Relaxed crystal structures

SrFeP2O7 (P21/c), relaxed in r2SCAN+U:
{"group": "P2_1/c", "cell": {"a": 5.378, "b": 8.264, "c": 13.79, "beta": 112.6}, "sites": [["Sr", "4e", 0.0644, 0.161, 0.2782], ["Fe", "4e", 0.4262, 0.1498, 0.6055], ["P", "4e", 0.2056, 0.6995, 0.0188], ["P", "4e", 0.4129, 0.5366, 0.6644], ["O", "4e", 0.0615, 0.1686, 0.4703], ["O", "4e", 0.1985, 0.6839, 0.9079], ["O", "4e", 0.2857, 0.0602, 0.7943], ["O", "4e", 0.2819, 0.6197, 0.7318], ["O", "4e", 0.2865, 0.6144, 0.5489], ["O", "4e", 0.3266, 0.1398, 0.151], ["O", "4e", 0.4322, 0.5976, 0.0977]]}

NaFePO4 (Pnma), relaxed in r2SCAN+U:
{"group": "Pnma", "cell": {"a": 9.005, "b": 6.854, "c": 5.034}, "sites": [["Na", "4c", 0.8501, 0.25, 0.5292], ["Fe", "4a", 0, 0, 0], ["P", "4c", 0.1755, 0.25, 0.4664], ["O", "4c", 0.1162, 0.25, 0.7543], ["O", "4c", 0.3481, 0.25, 0.4557], ["O", "8d", 0.1204, 0.0673, 0.3203]]}

Na6Fe3(PO4)4 (I-43d), relaxed in r2SCAN+U:
{"group": "I-43d", "cell": {"a": 11.645}, "sites": [["Na", "24d", 0.1732, 0, 0.25], ["Fe", "12b", 0.875, 0, 0.25], ["P", "16c", 0.0113, 0.0113, 0.0113], ["O", "16c", 0.9359, 0.9359, 0.9359], ["O", "48e", 0.1074, 0.9391, 0.0689]]}

Na3Li3Fe3(PO4)4 (I213), relaxed in r2SCAN+U:
{"group": "I2_13", "cell": {"a": 11.3}, "sites": [["Na", "12b", 0.1969, 0, 0.25], ["Li", "12b", 0.5881, 0, 0.25], ["Fe", "12b", 0.8735, 0, 0.25], ["P", "8a", 0.0095, 0.0095, 0.0095], ["P", "8a", 0.2687, 0.2687, 0.2687], ["O", "8a", 0.9314, 0.9314, 0.9314], ["O", "8a", 0.1913, 0.1913, 0.1913], ["O", "24c", 0.1038, 0.9344, 0.0756], ["O", "24c", 0.1924, 0.3601, 0.3372]]}

Na3CaFe2(PO4)3 (R-3c), relaxed in r2SCAN+U:
{"group": "R-3c", "cell": {"a": 9.156, "c": 20.77}, "sites": [["Ca", "6b", 0, 0, 0], ["Na", "18e", 0.6432, 0, 0.25], ["Fe", "12c", 0, 0, 0.1523], ["P", "18e", 0.303, 0, 0.25], ["O", "36f", 0.2079, 0.9979, 0.1891], ["O", "36f", 0.1851, 0.1751, 0.0795]]}

Na3CaFe2(PO4)3 (C2/c), relaxed in r2SCAN+U:
{"group": "C2/c", "cell": {"a": 15.839, "b": 9.172, "c": 8.613, "beta": 126.07}, "sites": [["Na", "4d", 0.25, 0.25, 0.5], ["Fe", "8f", 0.8994, 0.7431, 0.9514], ["Ca", "4e", 0, 0.1115, 0.25], ["Na", "8f", 0.3146, 0.0701, 0.2471], ["P", "4e", 0, 0.4435, 0.25], ["P", "8f", 0.1509, 0.9024, 0.25], ["O", "8f", 0.9362, 0.5362, 0.0686], ["O", "8f", 0.0457, 0.8531, 0.0663], ["O", "8f", 0.8434, 0.8571, 0.0723], ["O", "8f", 0.9212, 0.6602, 0.7468], ["O", "8f", 0.8421, 0.9289, 0.7406], ["O", "8f", 0.7379, 0.6633, 0.7441]]}

Na3SrFe2(PO4)3 (C2/c), relaxed in r2SCAN+U:
{"group": "C2/c", "cell": {"a": 16.101, "b": 9.07, "c": 8.827, "beta": 127.46}, "sites": [["Na", "4d", 0.25, 0.25, 0.5], ["Fe", "8f", 0.8958, 0.7462, 0.9496], ["Sr", "4e", 0, 0.0952, 0.25], ["Na", "8f", 0.3185, 0.0663, 0.2538], ["P", "4e", 0, 0.4482, 0.25], ["P", "8f", 0.1536, 0.9033, 0.2542], ["O", "8f", 0.9374, 0.5441, 0.0699], ["O", "8f", 0.0435, 0.8558, 0.0803], ["O", "8f", 0.8349, 0.8697, 0.0634], ["O", "8f", 0.9205, 0.6534, 0.7441], ["O", "8f", 0.8362, 0.9263, 0.7467], ["O", "8f", 0.7342, 0.671, 0.7401]]}

Na9Li3Fe6(PO4)8 (R3), relaxed in r2SCAN+U:
{"group": "R3", "cell": {"a": 16.199, "c": 9.901}, "sites": [["Na", "9b", 0.9694, 0.1102, 0.2913], ["Na", "9b", 0.0471, 0.3993, 0.7178], ["Na", "9b", 0.7092, 0.976, 0.54], ["Li", "9b", 0.3118, 0.5319, 0.4441], ["Fe", "9b", 0.5025, 0.8731, 0.7504], ["Fe", "9b", 0.5014, 0.6248, 0.2559], ["P", "3a", 0, 0, 0.0203], ["P", "9b", 0.842, 0.1795, 0.6636], ["P", "3a", 0, 0, 0.5412], ["P", "9b", 0.0096, 0.5185, 0.4978], ["O", "3a", 0, 0, 0.8659], ["O", "9b", 0.8025, 0.0777, 0.7138], ["O", "3a", 0, 0, 0.3876], ["O", "9b", 0.9597, 0.4184, 0.5561], ["O", "9b", 0.9355, 0.0377, 0.077], ["O", "9b", 0.9512, 0.2377, 0.6843], ["O", "9b", 0.3605, 0.1793, 0.511], ["O", "9b", 0.7705, 0.566, 0.7416], ["O", "9b", 0.1016, 0.0341, 0.5969], ["O", "9b", 0.95, 0.5675, 0.5259], ["O", "9b", 0.47, 0.8898, 0.5614], ["O", "9b", 0.4852, 0.5069, 0.3432]]}

Na3CaFe2(PO4)3 (Cmcm), relaxed in r2SCAN+U:
{"group": "Cmcm", "cell": {"a": 5.465, "b": 8.57, "c": 20.665}, "sites": [["Ca", "4a", 0, 0, 0], ["Fe", "8f", 0, 0.0111, 0.1689], ["Na", "8f", 0, 0.692, 0.0874], ["Na", "4c", 0, 0.3276, 0.25], ["P", "8f", 0, 0.3505, 0.0863], ["P", "4c", 0, 0.6758, 0.25], ["O", "8f", 0, 0.261, 0.0226], ["O", "8f", 0, 0.2378, 0.1439], ["O", "8f", 0, 0.781, 0.1901], ["O", "16h", 0.2314, 0.456, 0.0894], ["O", "8g", 0.2315, 0.5698, 0.25]]}

NaCaPO4 (Cmcm), relaxed in r2SCAN+U:
{"group": "Cmcm", "cell": {"a": 5.584, "b": 8.908, "c": 7.067}, "sites": [["Ca", "4a", 0, 0, 0], ["Na", "4c", 0, 0.6843, 0.25], ["P", "4c", 0, 0.3488, 0.25], ["O", "8f", 0, 0.2514, 0.0722], ["O", "8g", 0.2257, 0.4525, 0.25]]}

Na3CaFe2(PO4)3 (C2/c), relaxed in r2SCAN+U:
{"group": "C2/c", "cell": {"a": 14.771, "b": 8.583, "c": 8.812, "beta": 119.53}, "sites": [["Ca", "4c", 0.25, 0.25, 0], ["Fe", "8f", 0.9157, 0.754, 0.8281], ["Na", "4e", 0, 0.0659, 0.75], ["Na", "8f", 0.8383, 0.4349, 0.9205], ["P", "4e", 0, 0.4189, 0.75], ["P", "8f", 0.836, 0.0946, 0.9232], ["O", "8f", 0.9365, 0.5231, 0.8045], ["O", "8f", 0.0735, 0.3124, 0.9047], ["O", "8f", 0.7746, 0.0034, 0.989], ["O", "8f", 0.8929, 0.9821, 0.8622], ["O", "8f", 0.9178, 0.1976, 0.0753], ["O", "8f", 0.7615, 0.2023, 0.7705]]}

Na3CaFe2(PO4)3 (P-1), relaxed in r2SCAN+U:
{"group": "P-1", "cell": {"a": 5.065, "b": 8.539, "c": 12.377, "alpha": 92.68, "beta": 110.22, "gamma": 75.36}, "sites": [["Ca", "1a", 0, 0, 0], ["Ca", "1b", 0, 0, 0.5], ["Fe", "2i", 0.0008, 0.3362, 0.165], ["Fe", "2i", -0.0028, 0.6685, 0.3256], ["Na", "2i", 0.6867, 0.399, 0.8539], ["Na", "2i", 0.6851, 0.0669, 0.1883], ["Na", "2i", 0.3064, 0.2878, 0.4734], ["P", "2i", 0.3432, 0.2865, 0.9689], ["P", "2i", 0.3486, 0.948, 0.302], ["P", "2i", 0.6657, 0.3929, 0.3588], ["O", "2i", 0.2597, 0.1277, 0.9367], ["O", "2i", 0.2314, 0.3625, 0.0647], ["O", "2i", 0.2097, 0.4026, 0.859], ["O", "2i", 0.6803, 0.2551, 0.0121], ["O", "2i", 0.2646, 0.0421, 0.397], ["O", "2i", 0.2326, 0.7951, 0.2797], ["O", "2i", 0.2205, 0.0591, 0.1903], ["O", "2i", 0.6856, 0.898, 0.3366], ["O", "2i", 0.7769, 0.3022, 0.2667], ["O", "2i", 0.7782, 0.5464, 0.3845], ["O", "2i", 0.327, 0.4386, 0.3137], ["O", "2i", 0.7781, 0.2845, 0.4707]]}
